Relaxed structures from a DFT study of gaseous RuOBr; name: bromooxoruthenium

They can include metastable forms and fragments. An ion may have rearranged or come apart. Learned potentials proposed many of the starting structures.

The neutral form of RuOBr (1 Br, 1 O and 1 Ru atoms, quartet), relaxed in ωB97X-D3(BJ):
3
pbc="F F F"
Ru -0.51 0.207 -0.38
O -0.846 -1.418 -0.279
Br 1.356 1.21 0.659

The cation of RuOBr (1 Br, 1 O and 1 Ru atoms, charge +1, singlet), relaxed in ωB97X-D3(BJ):
3
pbc="F F F"
Ru -0.35 0.133 -0.246
O -1.12 -1.202 -0.501
Br 1.47 1.069 0.747

The anion of RuOBr (1 Br, 1 O and 1 Ru atoms, charge -1, quintet), relaxed in ωB97X-D3(BJ):
3
pbc="F F F"
Ru -0.177 -0.18 -0.083
O -1.347 -1.371 -0.622
Br 1.524 1.551 0.704
